Relaxed structures from a DFT study of cyclo[C(CHCH2)CHCHCHCH] adsorbed on Al/Co-terminated CoAl(110)

They can include metastable forms and reference structures, such as a clean host or a free molecule. Learned potentials proposed many of the starting structures, and made any amorphous part.

A slab (Al32C7Co32H7), relaxed in rev-vdW-DF2 with the first 32 atoms held:
78
Lattice="9.8332 0 0 -3.2777 9.2708 0 0 0 22.5" pbc="T T F"
Al 0 0 6
Co 2.458 0 6
Al 4.917 0 6
Co 7.375 0 6
Co -0.819 2.318 6
Al 1.639 2.318 6
Co 4.097 2.318 6
Al 6.555 2.318 6
Al -1.639 4.635 6
Co 0.819 4.635 6
Al 3.278 4.635 6
Co 5.736 4.635 6
Co -2.458 6.953 6
Al 0 6.953 6
Co 2.458 6.953 6
Al 4.917 6.953 6
Co 0.819 1.159 8.007
Al 3.278 1.159 8.007
Co 5.736 1.159 8.007
Al 8.194 1.159 8.007
Al 0 3.477 8.007
Co 2.458 3.477 8.007
Al 4.917 3.477 8.007
Co 7.375 3.477 8.007
Co -0.819 5.794 8.007
Al 1.639 5.794 8.007
Co 4.097 5.794 8.007
Al 6.555 5.794 8.007
Al -1.639 8.112 8.007
Co 0.819 8.112 8.007
Al 3.278 8.112 8.007
Co 5.736 8.112 8.007
Co 2.463 0.002 9.991
Al 4.912 0.007 10.008
Co -0.82 2.318 9.984
Al 1.633 2.33 10.008
Co 4.112 2.311 10.008
Al 6.548 2.31 10.05
Al -1.634 4.628 10.006
Co 0.82 4.635 9.98
Al 3.283 4.632 10.032
Co 5.726 4.631 10.003
Co 2.458 6.945 9.996
Al 4.933 6.939 10.049
Al 0.001 6.958 10.023
Co 7.369 6.963 10.002
Al -3.275 9.268 10.028
Co 4.102 9.267 10.012
Co 0.828 1.176 11.93
Co 2.453 3.488 11.944
Co 7.398 3.49 11.95
Co -0.817 5.776 11.931
Al 8.196 1.17 12.035
Al 1.617 5.783 12.043
Al 3.299 8.063 11.952
Co 0.835 8.171 12
Co 5.679 1.066 12.103
Al 3.221 1.222 12.062
Al 4.931 3.464 12.107
Co 4.131 5.787 12.083
Al 6.611 5.772 12.068
Al -1.614 8.118 12.066
Co 5.769 8.087 12.079
Al 0.009 3.474 12.156
C 4.642 0.219 13.691
H 1.003 8.385 13.746
C 6.047 0.401 14.039
C 5.62 7.205 14.014
C 5.136 8.57 14.023
C 4.456 6.295 14.106
C 3.664 8.515 14.19
H 3.929 0.811 14.29
C 3.3 7.157 14.258
H 8.997 0.114 14.463
H 2.299 6.788 14.478
H 6.573 6.922 14.471
H 6.302 1.278 14.644
H 4.524 5.359 14.663

A slab (Al32C7Co32H7), relaxed in rev-vdW-DF2 with the first 32 atoms held:
78
Lattice="9.8332 0 0 -3.2777 9.2708 0 0 0 22.5" pbc="T T F"
Al 0 0 6
Co 2.458 0 6
Al 4.917 0 6
Co 7.375 0 6
Co -0.819 2.318 6
Al 1.639 2.318 6
Co 4.097 2.318 6
Al 6.555 2.318 6
Al -1.639 4.635 6
Co 0.819 4.635 6
Al 3.278 4.635 6
Co 5.736 4.635 6
Co -2.458 6.953 6
Al 0 6.953 6
Co 2.458 6.953 6
Al 4.917 6.953 6
Co 0.819 1.159 8.007
Al 3.278 1.159 8.007
Co 5.736 1.159 8.007
Al 8.194 1.159 8.007
Al 0 3.477 8.007
Co 2.458 3.477 8.007
Al 4.917 3.477 8.007
Co 7.375 3.477 8.007
Co -0.819 5.794 8.007
Al 1.639 5.794 8.007
Co 4.097 5.794 8.007
Al 6.555 5.794 8.007
Al -1.639 8.112 8.007
Co 0.819 8.112 8.007
Al 3.278 8.112 8.007
Co 5.736 8.112 8.007
Co 2.447 0.009 10.009
Co -0.804 2.313 10.014
Al 1.643 2.316 10.04
Co 4.109 2.306 9.99
Al 6.543 2.322 10.03
Al -1.634 4.644 9.998
Co 0.83 4.633 9.98
Al 3.278 4.634 10.003
Co 5.734 4.639 9.982
Al 0.005 6.944 10.006
Co 2.461 6.947 9.982
Al 4.918 6.95 10.039
Co 7.356 6.965 10.006
Al 1.637 9.268 10.027
Co 4.103 9.268 10.019
Al -3.271 9.269 10.057
Co 2.488 3.507 11.937
Co 7.384 3.53 11.92
Co -0.821 5.783 11.929
Co 4.07 5.762 11.943
Co 0.811 8.089 11.927
Al 8.168 1.2 11.989
Al 3.265 8.083 12.032
Co 0.813 1.145 12.105
Co 5.699 1.147 12.068
Al 3.274 1.168 12.062
Al 0.027 3.505 12.066
Al 4.914 3.489 12.083
Al 6.547 5.789 12.088
Al -1.605 8.073 12.058
Co 5.745 8.116 12.096
Al 1.623 5.79 12.157
C 0.943 0.267 14.005
C 6.679 8.284 13.988
C 5.287 8.66 14.049
C 5.971 1.02 14.124
C 0.036 1.386 14.054
C 8.491 0.856 14.175
C 7.303 1.599 14.177
H 7.384 2.692 14.29
H 5.89 0.003 14.528
H 1.909 0.282 14.516
H 0.314 2.329 14.529
H 7.051 7.383 14.482
H 4.548 8.016 14.531
H 5.195 1.66 14.559

A slab (Al32C7Co32H7), relaxed in rev-vdW-DF2 with the first 32 atoms held:
78
Lattice="9.8332 0 0 -3.2777 9.2708 0 0 0 22.5" pbc="T T F"
Al 0 0 6
Co 2.458 0 6
Al 4.917 0 6
Co 7.375 0 6
Co -0.819 2.318 6
Al 1.639 2.318 6
Co 4.097 2.318 6
Al 6.555 2.318 6
Al -1.639 4.635 6
Co 0.819 4.635 6
Al 3.278 4.635 6
Co 5.736 4.635 6
Co -2.458 6.953 6
Al 0 6.953 6
Co 2.458 6.953 6
Al 4.917 6.953 6
Co 0.819 1.159 8.007
Al 3.278 1.159 8.007
Co 5.736 1.159 8.007
Al 8.194 1.159 8.007
Al 0 3.477 8.007
Co 2.458 3.477 8.007
Al 4.917 3.477 8.007
Co 7.375 3.477 8.007
Co -0.819 5.794 8.007
Al 1.639 5.794 8.007
Co 4.097 5.794 8.007
Al 6.555 5.794 8.007
Al -1.639 8.112 8.007
Co 0.819 8.112 8.007
Al 3.278 8.112 8.007
Co 5.736 8.112 8.007
Co 2.453 0.01 10.001
Al 4.918 0.005 10.023
Co -0.815 2.314 10.012
Al 1.643 2.315 10.027
Co 4.103 2.32 9.991
Al 6.551 2.325 10.008
Co 0.819 4.636 9.984
Al 3.272 4.648 10.008
Co 5.751 4.629 10.008
Al 8.187 4.628 10.05
Al 0.005 6.946 10.006
Co 7.365 6.949 10.002
Co 2.459 6.953 9.98
Al 4.922 6.95 10.032
Al -3.261 9.257 10.049
Co 4.098 9.262 9.997
Co 2.467 3.494 11.929
Co -0.796 5.808 11.95
Co 4.092 5.805 11.945
Co 0.822 8.093 11.932
Al 8.216 1.111 11.953
Co 5.752 1.217 11.999
Al 0.002 3.489 12.034
Al 3.257 8.1 12.043
Co 0.854 1.135 12.078
Al 3.304 1.165 12.066
Co 7.318 3.384 12.103
Al 4.86 3.54 12.063
Al 6.57 5.782 12.108
Al -1.583 8.091 12.068
Co 5.771 8.107 12.083
Al 1.648 5.793 12.156
H 5.924 1.428 13.745
C 6.28 2.535 13.691
C 0.708 0.259 14.013
C 0.221 1.623 14.021
C 7.685 2.719 14.038
C 6.103 8.617 14.104
C 8.582 1.565 14.19
C 8.222 0.205 14.259
H 5.565 3.124 14.292
H 0.802 2.439 14.46
H 3.945 9.104 14.481
H -1.616 9.25 14.47
H 7.937 3.596 14.644
H 6.175 7.681 14.661

A slab (Al32C7Co32H7), relaxed in rev-vdW-DF2 with the first 32 atoms held:
78
Lattice="9.8332 0 0 -3.2777 9.2708 0 0 0 22.5" pbc="T T F"
Al 0 0 6
Co 2.458 0 6
Al 4.917 0 6
Co 7.375 0 6
Co -0.819 2.318 6
Al 1.639 2.318 6
Co 4.097 2.318 6
Al 6.555 2.318 6
Al -1.639 4.635 6
Co 0.819 4.635 6
Al 3.278 4.635 6
Co 5.736 4.635 6
Co -2.458 6.953 6
Al 0 6.953 6
Co 2.458 6.953 6
Al 4.917 6.953 6
Co 0.819 1.159 8.007
Al 3.278 1.159 8.007
Co 5.736 1.159 8.007
Al 8.194 1.159 8.007
Al 0 3.477 8.007
Co 2.458 3.477 8.007
Al 4.917 3.477 8.007
Co 7.375 3.477 8.007
Co -0.819 5.794 8.007
Al 1.639 5.794 8.007
Co 4.097 5.794 8.007
Al 6.555 5.794 8.007
Al -1.639 8.112 8.007
Co 0.819 8.112 8.007
Al 3.278 8.112 8.007
Co 5.736 8.112 8.007
Al 0.01 0 10.008
Al 4.921 0.002 10.042
Co 7.366 0.008 9.999
Al 1.631 2.306 9.984
Co 4.103 2.308 9.987
Co 8.999 2.331 9.999
Al -1.633 4.633 10.034
Co 0.82 4.638 9.985
Al 3.273 4.648 10.037
Co 5.729 4.638 10.027
Co 2.479 6.947 10.017
Co -2.453 6.956 9.984
Al 0.004 6.955 10.005
Al 4.914 6.953 10.043
Co -0.814 9.261 9.979
Al 6.559 2.313 10.052
Co 0.85 1.169 11.93
Co 2.417 3.407 11.889
Co -0.783 5.821 11.936
Co 0.816 8.078 11.94
Co 5.763 8.135 11.934
Al 4.852 3.46 11.992
Al 6.589 5.801 12.021
Al 3.28 1.107 12.071
Al 8.272 1.145 12.068
Co 5.772 1.179 12.088
Co 7.395 3.446 12.066
Al 0.015 3.482 12.099
Al 1.649 5.787 12.102
Co 4.096 5.79 12.145
Al 3.283 8.137 12.078
Al -1.631 8.124 12.154
C 7.092 2.449 13.967
C 6.897 3.889 14.018
C 5.778 1.788 14.094
C 4.836 5.446 14.095
C 3.419 5.662 14.107
C 5.45 4.118 14.23
C 4.818 2.874 14.307
H 7.977 1.977 14.409
H 2.783 4.808 14.369
H 5.464 6.274 14.446
H 3.754 2.72 14.5
H 7.631 4.559 14.474
H 3.06 6.595 14.553
H 5.683 0.858 14.66

A slab (Al32C7Co32H7), relaxed in rev-vdW-DF2 with the first 32 atoms held:
78
Lattice="9.8332 0 0 -3.2777 9.2708 0 0 0 22.5" pbc="T T F"
Al 0 0 6
Co 2.458 0 6
Al 4.917 0 6
Co 7.375 0 6
Co -0.819 2.318 6
Al 1.639 2.318 6
Co 4.097 2.318 6
Al 6.555 2.318 6
Al -1.639 4.635 6
Co 0.819 4.635 6
Al 3.278 4.635 6
Co 5.736 4.635 6
Co -2.458 6.953 6
Al 0 6.953 6
Co 2.458 6.953 6
Al 4.917 6.953 6
Co 0.819 1.159 8.007
Al 3.278 1.159 8.007
Co 5.736 1.159 8.007
Al 8.194 1.159 8.007
Al 0 3.477 8.007
Co 2.458 3.477 8.007
Al 4.917 3.477 8.007
Co 7.375 3.477 8.007
Co -0.819 5.794 8.007
Al 1.639 5.794 8.007
Co 4.097 5.794 8.007
Al 6.555 5.794 8.007
Al -1.639 8.112 8.007
Co 0.819 8.112 8.007
Al 3.278 8.112 8.007
Co 5.736 8.112 8.007
Co 2.442 0.019 9.997
Al 4.904 0.003 9.999
Co -0.8 2.308 9.989
Co 4.075 2.329 9.99
Al 6.572 2.311 9.987
Al -1.63 4.625 9.989
Co 0.838 4.622 9.996
Al 3.276 4.627 10.038
Co 5.733 4.638 9.975
Co 2.481 6.949 10.031
Al -0.014 6.967 9.996
Co 7.359 6.968 10.002
Co 4.106 9.248 10.031
Al 1.644 2.334 10.068
Al 4.923 6.961 10.058
Al 6.549 9.268 10.056
Co 5.722 1.182 11.886
Co 7.396 3.466 11.912
Co -0.848 5.785 11.9
Co 0.769 8.152 11.922
Co 0.816 1.169 11.981
Al 4.979 3.432 12.003
Co 4.163 5.742 12.01
Al 1.535 5.845 11.991
Al 6.6 5.754 12.037
Al 3.274 1.203 12.115
Al 8.176 1.167 12.095
Al -0.014 3.482 12.108
Al -1.651 8.105 12.108
Co 5.693 8.078 12.134
Al 3.192 8.16 12.138
Co 2.491 3.593 12.187
C 5.09 5.811 13.9
C 2.645 4.986 13.987
C 3.66 6.044 13.971
C 5.78 7.132 14.016
C 4.752 8.133 14.133
C 2.891 3.577 14.182
C 3.426 7.489 14.166
H 5.548 4.916 14.334
H 1.651 5.339 14.306
H 3.898 3.285 14.508
H 6.729 7.221 14.549
H 4.926 9.092 14.622
H 2.113 3.018 14.709
H 2.63 7.87 14.808
